Relaxed surfaces of Mg3Ni2Al (Fd-3m)

Miller indices refer to the conventional cell with roughly a = 11.4 Å. A slab's termination, or an adsorbate's site, needn't be the most stable one. Unless it was free, the lattice is the bulk crystal's, which may come from another functional.

A (111) slab (16 Al, 48 Mg and 32 Ni atoms), relaxed in RPBE:
96
Lattice="8.2279 0 0 0 14.2512 0 0 0 27.7561" pbc="T T F"
Al 2.057 5.957 7.339
Mg 4.475 4.526 7.718
Mg 7.867 4.526 7.718
Mg 2.057 8.768 7.72
Mg 6.171 1.275 7.752
Mg 0.091 11.822 7.755
Mg 4.023 11.822 7.755
Ni 2.057 4.354 9.141
Mg 6.171 6.53 9.241
Ni 0.694 6.74 9.163
Ni 3.42 6.74 9.163
Mg 0.483 2.056 9.251
Mg 3.631 2.056 9.251
Mg 4.61 9.25 9.265
Mg 7.732 9.25 9.265
Ni 6.171 11.569 9.297
Mg 2.057 13.602 9.26
Ni 4.872 13.8 9.286
Ni 7.47 13.8 9.286
Ni 2.057 10.73 9.549
Ni 6.171 3.52 9.556
Al 4.125 4.747 10.519
Al 8.217 4.747 10.519
Al 2.057 8.348 10.533
Al 6.171 1.201 10.592
Al 0.026 11.857 10.605
Al 4.088 11.857 10.605
Ni 2.057 5.946 11.255
Ni 6.171 13.061 11.411
Mg 0.457 0.259 11.724
Mg 3.657 0.259 11.724
Mg 2.057 3.044 11.688
Mg 4.573 7.395 11.708
Mg 7.769 7.395 11.708
Mg 6.171 10.152 11.744
Ni 4.837 2.807 11.885
Ni 7.505 2.807 11.885
Ni 6.171 5.095 11.877
Ni 0.736 9.914 11.922
Ni 3.378 9.914 11.922
Ni 2.057 12.221 11.927
Mg 6.171 0.666 13.434
Mg 0.452 5.029 13.39
Mg 3.662 5.029 13.39
Mg 2.057 7.782 13.41
Mg 4.573 12.124 13.455
Mg 7.769 12.124 13.455
Al 6.171 3.568 13.857
Al 2.057 10.683 13.899
Mg 0.459 2.127 14.302
Mg 3.655 2.127 14.302
Mg 6.171 6.469 14.346
Mg 2.057 13.586 14.322
Mg 4.566 9.223 14.366
Mg 7.776 9.223 14.366
Ni 6.171 2.031 15.829
Ni 4.849 4.338 15.835
Ni 7.492 4.338 15.835
Ni 2.057 9.156 15.879
Ni 0.723 11.444 15.871
Ni 3.391 11.444 15.871
Mg 2.057 4.099 16.012
Mg 0.459 6.856 16.048
Mg 3.655 6.856 16.048
Mg 4.57 13.992 16.032
Mg 7.771 13.992 16.032
Mg 6.171 11.207 16.068
Ni 2.057 1.191 16.345
Ni 6.171 8.305 16.501
Al 4.14 2.395 17.152
Al 8.202 2.395 17.152
Al 6.171 5.903 17.223
Al 0.011 9.504 17.237
Al 4.103 9.504 17.237
Al 2.057 13.05 17.164
Ni 6.171 3.521 18.207
Ni 2.057 10.731 18.2
Ni 0.758 0.451 18.47
Ni 3.356 0.451 18.47
Mg 6.171 0.649 18.496
Ni 2.057 2.682 18.459
Mg 0.496 5.001 18.491
Mg 3.618 5.001 18.491
Mg 2.057 7.722 18.515
Mg 4.597 12.195 18.505
Mg 7.745 12.195 18.505
Ni 4.808 7.511 18.593
Ni 7.534 7.511 18.593
Ni 6.171 9.897 18.616
Mg 4.205 2.429 20.001
Mg 8.137 2.429 20.001
Mg 6.171 5.483 20.036
Mg 0.361 9.726 20.038
Mg 3.753 9.726 20.038
Mg 2.057 12.976 20.004
Al 6.171 8.294 20.417

A (111) slab with Cl added as an adsorbate (16 Al, 1 Cl, 48 Mg and 32 Ni atoms), relaxed in RPBE with the first 69 atoms held:
97
Lattice="8.2279 0 0 0 14.2512 0 0 0 27.7561" pbc="T T F"
Al 2.057 5.957 6.089
Mg 6.171 1.275 6.502
Mg 4.475 4.526 6.468
Mg 7.867 4.526 6.468
Mg 2.057 8.768 6.47
Mg 0.091 11.822 6.505
Mg 4.023 11.822 6.505
Ni 2.057 4.354 7.891
Ni 0.694 6.74 7.913
Ni 3.42 6.74 7.913
Mg 0.483 2.056 8.001
Mg 3.631 2.056 8.001
Mg 6.171 6.53 7.991
Mg 4.61 9.25 8.015
Mg 7.732 9.25 8.015
Ni 6.171 11.569 8.047
Mg 2.057 13.602 8.01
Ni 4.872 13.8 8.036
Ni 7.47 13.8 8.036
Ni 6.171 3.52 8.306
Ni 2.057 10.73 8.299
Al 6.171 1.201 9.342
Al 4.125 4.747 9.269
Al 8.217 4.747 9.269
Al 2.057 8.348 9.283
Al 0.026 11.857 9.355
Al 4.088 11.857 9.355
Ni 2.057 5.946 10.005
Ni 6.171 13.061 10.161
Mg 2.057 3.044 10.438
Mg 0.457 0.259 10.474
Mg 3.657 0.259 10.474
Mg 4.573 7.395 10.458
Mg 7.769 7.395 10.458
Mg 6.171 10.152 10.494
Ni 4.837 2.807 10.635
Ni 7.505 2.807 10.635
Ni 6.171 5.095 10.627
Ni 0.736 9.914 10.672
Ni 3.378 9.914 10.672
Ni 2.057 12.221 10.677
Mg 0.452 5.029 12.14
Mg 3.662 5.029 12.14
Mg 6.171 0.666 12.184
Mg 2.057 7.782 12.16
Mg 4.573 12.124 12.205
Mg 7.769 12.124 12.205
Al 6.171 3.568 12.607
Al 2.057 10.683 12.649
Mg 0.459 2.127 13.052
Mg 3.655 2.127 13.052
Mg 6.171 6.469 13.096
Mg 4.566 9.223 13.116
Mg 7.776 9.223 13.116
Mg 2.057 13.586 13.072
Ni 6.171 2.031 14.579
Ni 4.849 4.338 14.585
Ni 7.492 4.338 14.585
Ni 2.057 9.156 14.629
Ni 0.723 11.444 14.621
Ni 3.391 11.444 14.621
Mg 2.057 4.099 14.762
Mg 0.459 6.856 14.798
Mg 3.655 6.856 14.798
Mg 6.171 11.207 14.818
Mg 4.57 13.992 14.782
Mg 7.771 13.992 14.782
Ni 2.057 1.191 15.095
Ni 6.171 8.305 15.251
Al 4.141 2.395 15.9
Al 8.201 2.395 15.9
Al 2.057 13.05 15.911
Al 6.171 5.904 15.971
Al 0.014 9.511 16.034
Al 4.1 9.511 16.034
Ni 2.057 10.728 16.897
Ni 6.171 3.516 16.957
Ni 0.752 0.451 17.212
Ni 3.362 0.451 17.212
Mg 6.171 0.637 17.242
Ni 2.057 2.676 17.208
Mg 0.499 5.001 17.242
Mg 3.615 5.001 17.242
Mg 2.057 7.731 17.219
Ni 4.804 7.505 17.336
Ni 7.538 7.505 17.336
Mg 4.586 12.173 17.272
Mg 7.756 12.173 17.272
Ni 6.171 9.89 17.398
Mg 4.209 2.426 18.747
Mg 8.133 2.426 18.747
Mg 2.057 12.994 18.742
Mg 6.171 5.464 18.788
Mg 0.438 9.725 18.916
Mg 3.676 9.725 18.916
Al 6.171 8.27 19.141
Cl 2.057 9.598 20.808

A (111) slab with Cl added as an adsorbate (16 Al, 1 Cl, 48 Mg and 32 Ni atoms), relaxed in RPBE with the first 69 atoms held:
97
Lattice="8.2279 0 0 0 14.2512 0 0 0 27.7561" pbc="T T F"
Al 2.057 5.957 6.089
Mg 6.171 1.275 6.502
Mg 4.475 4.526 6.468
Mg 7.867 4.526 6.468
Mg 2.057 8.768 6.47
Mg 0.091 11.822 6.505
Mg 4.023 11.822 6.505
Ni 2.057 4.354 7.891
Ni 0.694 6.74 7.913
Ni 3.42 6.74 7.913
Mg 0.483 2.056 8.001
Mg 3.631 2.056 8.001
Mg 6.171 6.53 7.991
Mg 4.61 9.25 8.015
Mg 7.732 9.25 8.015
Ni 6.171 11.569 8.047
Mg 2.057 13.602 8.01
Ni 4.872 13.8 8.036
Ni 7.47 13.8 8.036
Ni 6.171 3.52 8.306
Ni 2.057 10.73 8.299
Al 6.171 1.201 9.342
Al 4.125 4.747 9.269
Al 8.217 4.747 9.269
Al 2.057 8.348 9.283
Al 0.026 11.857 9.355
Al 4.088 11.857 9.355
Ni 2.057 5.946 10.005
Ni 6.171 13.061 10.161
Mg 2.057 3.044 10.438
Mg 0.457 0.259 10.474
Mg 3.657 0.259 10.474
Mg 4.573 7.395 10.458
Mg 7.769 7.395 10.458
Mg 6.171 10.152 10.494
Ni 4.837 2.807 10.635
Ni 7.505 2.807 10.635
Ni 6.171 5.095 10.627
Ni 0.736 9.914 10.672
Ni 3.378 9.914 10.672
Ni 2.057 12.221 10.677
Mg 0.452 5.029 12.14
Mg 3.662 5.029 12.14
Mg 6.171 0.666 12.184
Mg 2.057 7.782 12.16
Mg 4.573 12.124 12.205
Mg 7.769 12.124 12.205
Al 6.171 3.568 12.607
Al 2.057 10.683 12.649
Mg 0.459 2.127 13.052
Mg 3.655 2.127 13.052
Mg 6.171 6.469 13.096
Mg 4.566 9.223 13.116
Mg 7.776 9.223 13.116
Mg 2.057 13.586 13.072
Ni 6.171 2.031 14.579
Ni 4.849 4.338 14.585
Ni 7.492 4.338 14.585
Ni 2.057 9.156 14.629
Ni 0.723 11.444 14.621
Ni 3.391 11.444 14.621
Mg 2.057 4.099 14.762
Mg 0.459 6.856 14.798
Mg 3.655 6.856 14.798
Mg 6.171 11.207 14.818
Mg 4.57 13.992 14.782
Mg 7.771 13.992 14.782
Ni 2.057 1.191 15.095
Ni 6.171 8.305 15.251
Al 4.14 2.386 15.908
Al 8.202 2.386 15.908
Al 2.057 13.043 15.937
Al 6.171 5.911 15.976
Al 0.004 9.507 16.012
Al 4.109 9.507 16.013
Ni 2.057 10.7 16.839
Ni 6.171 3.522 16.959
Ni 0.772 0.439 17.244
Ni 3.342 0.439 17.244
Mg 6.171 0.647 17.248
Ni 2.057 2.676 17.214
Mg 0.496 5.005 17.243
Mg 3.618 5.005 17.243
Mg 4.591 12.193 17.231
Mg 7.751 12.193 17.232
Mg 2.057 7.761 17.263
Ni 4.807 7.516 17.358
Ni 7.535 7.516 17.358
Ni 6.171 9.91 17.382
Mg 4.212 2.433 18.752
Mg 8.13 2.433 18.752
Mg 6.171 5.494 18.789
Mg 2.057 12.854 18.812
Mg 0.411 9.809 18.858
Mg 3.703 9.809 18.859
Al 6.171 8.321 19.16
Cl 2.062 10.883 20.679

A (111) slab with Cl added as an adsorbate (16 Al, 1 Cl, 48 Mg and 32 Ni atoms), relaxed in RPBE with the first 69 atoms held:
97
Lattice="8.2279 0 0 0 14.2512 0 0 0 27.7561" pbc="T T F"
Al 2.057 5.957 6.089
Mg 6.171 1.275 6.502
Mg 4.475 4.526 6.468
Mg 7.867 4.526 6.468
Mg 2.057 8.768 6.47
Mg 0.091 11.822 6.505
Mg 4.023 11.822 6.505
Ni 2.057 4.354 7.891
Ni 0.694 6.74 7.913
Ni 3.42 6.74 7.913
Mg 0.483 2.056 8.001
Mg 3.631 2.056 8.001
Mg 6.171 6.53 7.991
Mg 4.61 9.25 8.015
Mg 7.732 9.25 8.015
Ni 6.171 11.569 8.047
Mg 2.057 13.602 8.01
Ni 4.872 13.8 8.036
Ni 7.47 13.8 8.036
Ni 6.171 3.52 8.306
Ni 2.057 10.73 8.299
Al 6.171 1.201 9.342
Al 4.125 4.747 9.269
Al 8.217 4.747 9.269
Al 2.057 8.348 9.283
Al 0.026 11.857 9.355
Al 4.088 11.857 9.355
Ni 2.057 5.946 10.005
Ni 6.171 13.061 10.161
Mg 2.057 3.044 10.438
Mg 0.457 0.259 10.474
Mg 3.657 0.259 10.474
Mg 4.573 7.395 10.458
Mg 7.769 7.395 10.458
Mg 6.171 10.152 10.494
Ni 4.837 2.807 10.635
Ni 7.505 2.807 10.635
Ni 6.171 5.095 10.627
Ni 0.736 9.914 10.672
Ni 3.378 9.914 10.672
Ni 2.057 12.221 10.677
Mg 0.452 5.029 12.14
Mg 3.662 5.029 12.14
Mg 6.171 0.666 12.184
Mg 2.057 7.782 12.16
Mg 4.573 12.124 12.205
Mg 7.769 12.124 12.205
Al 6.171 3.568 12.607
Al 2.057 10.683 12.649
Mg 0.459 2.127 13.052
Mg 3.655 2.127 13.052
Mg 6.171 6.469 13.096
Mg 4.566 9.223 13.116
Mg 7.776 9.223 13.116
Mg 2.057 13.586 13.072
Ni 6.171 2.031 14.579
Ni 4.849 4.338 14.585
Ni 7.492 4.338 14.585
Ni 2.057 9.156 14.629
Ni 0.723 11.444 14.621
Ni 3.391 11.444 14.621
Mg 2.057 4.099 14.762
Mg 0.459 6.856 14.798
Mg 3.655 6.856 14.798
Mg 6.171 11.207 14.818
Mg 4.57 13.992 14.782
Mg 7.771 13.992 14.782
Ni 2.057 1.191 15.095
Ni 6.171 8.305 15.251
Al 4.138 2.394 15.899
Al 8.204 2.394 15.899
Al 2.057 13.05 15.911
Al 6.171 5.919 15.969
Al 4.116 9.495 15.983
Al 8.225 9.495 15.983
Ni 6.171 3.514 16.942
Ni 2.057 10.726 16.928
Ni 0.757 0.448 17.216
Ni 3.357 0.448 17.216
Mg 6.171 0.646 17.235
Ni 2.057 2.677 17.207
Mg 0.495 5.012 17.243
Mg 3.619 5.012 17.243
Mg 2.057 7.721 17.273
Mg 4.608 12.187 17.256
Mg 7.734 12.187 17.255
Ni 4.838 7.524 17.399
Ni 7.504 7.525 17.397
Ni 6.171 9.856 17.426
Mg 4.211 2.43 18.742
Mg 8.132 2.43 18.742
Mg 2.057 12.969 18.745
Mg 6.171 5.456 18.762
Mg 0.374 9.739 18.759
Mg 3.741 9.739 18.759
Al 6.171 8.287 19.265
Cl 6.186 8.147 21.473

A (111) slab with OH added as an adsorbate (16 Al, 1 H, 48 Mg, 32 Ni and 1 O atoms), relaxed in RPBE with the first 69 atoms held:
98
Lattice="8.2279 0 0 0 14.2512 0 0 0 27.7561" pbc="T T F"
Al 2.057 5.957 6.089
Mg 6.171 1.275 6.502
Mg 4.475 4.526 6.468
Mg 7.867 4.526 6.468
Mg 2.057 8.768 6.47
Mg 0.091 11.822 6.505
Mg 4.023 11.822 6.505
Ni 2.057 4.354 7.891
Ni 0.694 6.74 7.913
Ni 3.42 6.74 7.913
Mg 0.483 2.056 8.001
Mg 3.631 2.056 8.001
Mg 6.171 6.53 7.991
Mg 4.61 9.25 8.015
Mg 7.732 9.25 8.015
Ni 6.171 11.569 8.047
Mg 2.057 13.602 8.01
Ni 4.872 13.8 8.036
Ni 7.47 13.8 8.036
Ni 6.171 3.52 8.306
Ni 2.057 10.73 8.299
Al 6.171 1.201 9.342
Al 4.125 4.747 9.269
Al 8.217 4.747 9.269
Al 2.057 8.348 9.283
Al 0.026 11.857 9.355
Al 4.088 11.857 9.355
Ni 2.057 5.946 10.005
Ni 6.171 13.061 10.161
Mg 2.057 3.044 10.438
Mg 0.457 0.259 10.474
Mg 3.657 0.259 10.474
Mg 4.573 7.395 10.458
Mg 7.769 7.395 10.458
Mg 6.171 10.152 10.494
Ni 4.837 2.807 10.635
Ni 7.505 2.807 10.635
Ni 6.171 5.095 10.627
Ni 0.736 9.914 10.672
Ni 3.378 9.914 10.672
Ni 2.057 12.221 10.677
Mg 0.452 5.029 12.14
Mg 3.662 5.029 12.14
Mg 6.171 0.666 12.184
Mg 2.057 7.782 12.16
Mg 4.573 12.124 12.205
Mg 7.769 12.124 12.205
Al 6.171 3.568 12.607
Al 2.057 10.683 12.649
Mg 0.459 2.127 13.052
Mg 3.655 2.127 13.052
Mg 6.171 6.469 13.096
Mg 4.566 9.223 13.116
Mg 7.776 9.223 13.116
Mg 2.057 13.586 13.072
Ni 6.171 2.031 14.579
Ni 4.849 4.338 14.585
Ni 7.492 4.338 14.585
Ni 2.057 9.156 14.629
Ni 0.723 11.444 14.621
Ni 3.391 11.444 14.621
Mg 2.057 4.099 14.762
Mg 0.459 6.856 14.798
Mg 3.655 6.856 14.798
Mg 6.171 11.207 14.818
Mg 4.57 13.992 14.782
Mg 7.771 13.992 14.782
Ni 2.057 1.191 15.095
Ni 6.171 8.305 15.251
Al 4.14 2.391 15.899
Al 8.202 2.391 15.899
Al 2.057 13.068 15.898
Al 6.171 5.889 15.962
Al 0.027 9.495 16.029
Al 4.087 9.495 16.028
Ni 6.171 3.502 16.949
Ni 2.057 10.774 16.86
Ni 0.751 0.449 17.216
Ni 3.363 0.449 17.216
Mg 6.171 0.631 17.245
Ni 2.057 2.668 17.212
Mg 0.493 4.99 17.237
Mg 3.621 4.99 17.236
Ni 4.821 7.484 17.315
Ni 7.521 7.484 17.315
Mg 4.585 12.165 17.269
Mg 7.756 12.165 17.269
Mg 2.057 7.709 17.403
Ni 6.171 9.868 17.4
Mg 4.218 2.425 18.746
Mg 8.125 2.425 18.746
Mg 2.057 12.96 18.731
Mg 6.171 5.448 18.782
Mg 0.413 9.699 18.865
Mg 3.701 9.699 18.864
Al 6.171 8.239 19.151
O 2.058 8.772 19.616
H 2.058 8.042 20.256

A (111) slab with OH added as an adsorbate (16 Al, 1 H, 48 Mg, 32 Ni and 1 O atoms), relaxed in RPBE with the first 69 atoms held:
98
Lattice="8.2279 0 0 0 14.2512 0 0 0 27.7561" pbc="T T F"
Al 2.057 5.957 6.089
Mg 6.171 1.275 6.502
Mg 4.475 4.526 6.468
Mg 7.867 4.526 6.468
Mg 2.057 8.768 6.47
Mg 0.091 11.822 6.505
Mg 4.023 11.822 6.505
Ni 2.057 4.354 7.891
Ni 0.694 6.74 7.913
Ni 3.42 6.74 7.913
Mg 0.483 2.056 8.001
Mg 3.631 2.056 8.001
Mg 6.171 6.53 7.991
Mg 4.61 9.25 8.015
Mg 7.732 9.25 8.015
Ni 6.171 11.569 8.047
Mg 2.057 13.602 8.01
Ni 4.872 13.8 8.036
Ni 7.47 13.8 8.036
Ni 6.171 3.52 8.306
Ni 2.057 10.73 8.299
Al 6.171 1.201 9.342
Al 4.125 4.747 9.269
Al 8.217 4.747 9.269
Al 2.057 8.348 9.283
Al 0.026 11.857 9.355
Al 4.088 11.857 9.355
Ni 2.057 5.946 10.005
Ni 6.171 13.061 10.161
Mg 2.057 3.044 10.438
Mg 0.457 0.259 10.474
Mg 3.657 0.259 10.474
Mg 4.573 7.395 10.458
Mg 7.769 7.395 10.458
Mg 6.171 10.152 10.494
Ni 4.837 2.807 10.635
Ni 7.505 2.807 10.635
Ni 6.171 5.095 10.627
Ni 0.736 9.914 10.672
Ni 3.378 9.914 10.672
Ni 2.057 12.221 10.677
Mg 0.452 5.029 12.14
Mg 3.662 5.029 12.14
Mg 6.171 0.666 12.184
Mg 2.057 7.782 12.16
Mg 4.573 12.124 12.205
Mg 7.769 12.124 12.205
Al 6.171 3.568 12.607
Al 2.057 10.683 12.649
Mg 0.459 2.127 13.052
Mg 3.655 2.127 13.052
Mg 6.171 6.469 13.096
Mg 4.566 9.223 13.116
Mg 7.776 9.223 13.116
Mg 2.057 13.586 13.072
Ni 6.171 2.031 14.579
Ni 4.849 4.338 14.585
Ni 7.492 4.338 14.585
Ni 2.057 9.156 14.629
Ni 0.723 11.444 14.621
Ni 3.391 11.444 14.621
Mg 2.057 4.099 14.762
Mg 0.459 6.856 14.798
Mg 3.655 6.856 14.798
Mg 6.171 11.207 14.818
Mg 4.57 13.992 14.782
Mg 7.771 13.992 14.782
Ni 2.057 1.191 15.095
Ni 6.171 8.305 15.251
Al 4.142 2.395 15.902
Al 8.199 2.395 15.902
Al 2.057 13.043 15.912
Al 6.171 5.893 16.012
Al 0.002 9.519 15.983
Al 4.115 9.513 15.984
Ni 2.06 10.723 16.947
Ni 6.17 3.506 16.989
Ni 0.757 0.444 17.213
Ni 3.356 0.443 17.213
Mg 6.17 0.641 17.241
Ni 2.056 2.678 17.205
Mg 0.484 5.005 17.247
Mg 3.619 5.006 17.243
Ni 4.826 7.516 17.324
Ni 7.531 7.525 17.306
Mg 2.058 7.722 17.263
Mg 4.601 12.181 17.262
Mg 7.74 12.184 17.261
Ni 6.174 9.837 17.457
Mg 4.195 2.411 18.748
Mg 8.142 2.412 18.748
Mg 2.056 12.969 18.749
Mg 0.354 9.709 18.779
Mg 3.766 9.696 18.777
Mg 6.139 5.387 18.896
Al 6.179 8.152 19.21
O 6.176 6.754 20.466
H 6.899 6.753 21.114
